Relaxed surfaces of Cu2CdSnTe2S2 (Fmm2)

Miller indices refer to the conventional cell with roughly a = 8.4 Å, b = 8.4 Å, c = 11.7 Å. A slab's termination, or an adsorbate's site, needn't be the most stable one. Unless it was free, the lattice is the bulk crystal's, which may come from another functional.

A (001) slab (3 Cd, 6 Cu, 6 S, 3 Sn and 6 Te atoms), relaxed in r2SCAN with the first 14 atoms held:
24
Lattice="5.9159 0 0 -0.0151 5.9159 0 0 0 31.8437" pbc="T T F"
Te 4.446 1.466 11.494
Te 1.455 4.45 11.494
Cu 2.958 0 13.011
Cu -0.008 2.958 13.011
S 1.4 1.403 14.046
S 4.501 4.513 14.046
Cd 2.95 2.958 15.426
Sn 0 0 15.561
Te 4.42 1.492 17.315
Te 1.481 4.424 17.315
Cu 2.958 0 18.832
Cu -0.008 2.958 18.832
S 1.551 1.555 19.867
S 4.35 4.361 19.867
Cu 2.958 0 8.159
S 1.554 1.599 8.201
S 4.346 4.317 8.201
Cd 0 0 9.567
Sn 2.95 2.958 9.726
Cd 0 0 21.271
Sn 2.95 2.958 21.373
Cu 2.958 0 23.228
Te 4.641 1.687 23.163
Te 1.26 4.229 23.163

A (001) slab (3 Cd, 6 Cu, 6 S, 3 Sn and 6 Te atoms), relaxed in r2SCAN with the first 12 atoms held:
24
Lattice="5.9159 0 0 -0.0151 5.9159 0 0 0 30.326" pbc="T T F"
Te 4.446 1.466 11.494
Te 1.455 4.45 11.494
Cu 2.958 0 13.011
Cu -0.008 2.958 13.011
S 1.4 1.403 14.046
S 4.501 4.513 14.046
Cd 2.95 2.958 15.426
Sn 0 0 15.561
Te 4.42 1.492 17.315
Te 1.481 4.424 17.315
Cu 2.958 0 18.832
Cu -0.008 2.958 18.832
Cu 2.958 0 7.581
Cu -0.008 2.958 7.581
S 1.395 1.399 7.985
S 4.506 4.517 7.985
Sn 2.95 2.958 9.626
Cd 0 0 9.669
S 1.561 1.565 19.843
S 4.34 4.351 19.843
Cd 0 0 21.284
Sn 2.95 2.958 21.397
Te 4.433 1.479 23.108
Te 1.468 4.437 23.108

A (010) slab (3 Cd, 6 Cu, 6 S, 3 Sn and 6 Te atoms), relaxed in r2SCAN with the first 8 atoms held:
24
Lattice="7.1653 0 0 -2.2934 6.7883 0 0 0 24.8697" pbc="T T F"
Te 5.932 0.885 11.379
Cu 1.218 1.697 11.397
Te 1.203 4.279 11.415
Cu 3.653 5.092 11.397
S 2.12 1.181 13.491
Sn 4.507 1.908 13.491
S 4.431 4.402 13.491
Cd -0.332 5.381 13.491
Te 5.866 0.933 6.776
Te 1.209 4.274 7.025
Cu 0.758 1.872 7.889
Cu 3.341 5.471 7.889
Cd 4.579 1.856 9.023
Sn -0.162 5.259 9.206
S 2.114 0.966 9.422
S 4.634 4.476 9.422
Cu 1.192 1.763 15.536
Cu 3.583 5.095 15.536
Te 5.899 0.909 15.681
Te 1.115 4.343 15.67
Cd 3.983 2.284 17.305
S 1.885 1.012 17.564
S 4.516 4.678 17.564
Sn -0.218 5.299 18.098

A (011) slab (4 Cd, 8 Cu, 8 S, 4 Sn and 8 Te atoms), relaxed in r2SCAN with the first 16 atoms held:
32
Lattice="7.1715 0 0 0 8.3556 0 0 0 25.6756" pbc="T T F"
S 3.118 2.196 10.59
S 3.118 6.16 10.59
Te 6.984 0 10.814
Te 7.006 4.178 10.784
Cd 4.238 0 11.396
Sn 4.348 4.178 11.475
Cu 1.055 2.089 11.686
Cu 1.055 6.267 11.686
S 0.672 1.982 13.99
S 0.672 6.374 13.99
Te 4.559 0 14.184
Te 4.538 4.178 14.214
Cd 1.792 4.178 14.796
Sn 1.902 0 14.875
Cu 5.781 2.089 15.086
Cu 5.781 6.267 15.086
Te 2.408 4.178 7.081
Te 2.312 0 7.158
S 5.558 1.993 7.4
S 5.558 6.363 7.4
Cd 6.904 4.178 7.85
Sn 6.829 0 8.017
Cu 3.414 2.095 8.245
Cu 3.414 6.261 8.245
S 5.462 2.256 17.346
S 5.462 6.1 17.346
Cd 6.421 0 17.638
Te 2.035 0 17.721
Cu 3.293 2.175 17.652
Te 1.818 4.178 17.67
Cu 3.293 6.181 17.652
Sn 6.347 4.178 18.868

A (012) slab (5 Cd, 10 Cu, 10 S, 5 Sn and 10 Te atoms), relaxed in r2SCAN with the first 16 atoms held:
40
Lattice="8.3556 0 0 -4.1778 10.201 0 0 0 25.4409" pbc="T T F"
Cd 0 1.26 10.713
Sn 4.178 1.337 10.825
Te 0 4.042 11.08
Te 4.178 4.073 11.059
S -2.196 7.234 11.97
S 2.196 7.234 11.97
Cu 2.089 4.924 12.316
Cu 6.267 4.924 12.316
Cd 0 8.021 13.104
Sn 4.178 8.099 13.215
Te 0 0.633 13.449
Te 4.178 0.603 13.471
S 1.982 3.794 14.361
S 6.374 3.794 14.361
Cu 2.089 1.484 14.706
Cu 6.267 1.484 14.706
S 1.974 3.805 7.309
S 6.381 3.805 7.309
Te 4.178 7.695 8.22
Cd 4.178 4.932 8.287
Cu 2.025 1.989 8.432
Cu 6.33 1.989 8.432
Sn 0 4.801 8.398
Te 0 7.55 8.38
S 2.212 0.278 9.7
S 6.143 0.278 9.7
Cu -2.162 7.945 9.766
Cu 2.162 7.945 9.766
Sn 0 4.554 15.682
Cd 4.178 4.153 15.761
Te 4.178 7.125 15.825
Te 0 7.329 15.861
Cu -2.162 8.528 16.27
Cu 2.162 8.528 16.27
S 2.227 0.449 16.734
S 6.129 0.449 16.734
Cd 0 1.319 17.406
Te 0 3.882 18.339
Te 4.178 3.664 18.45
Sn 4.178 0.827 18.493
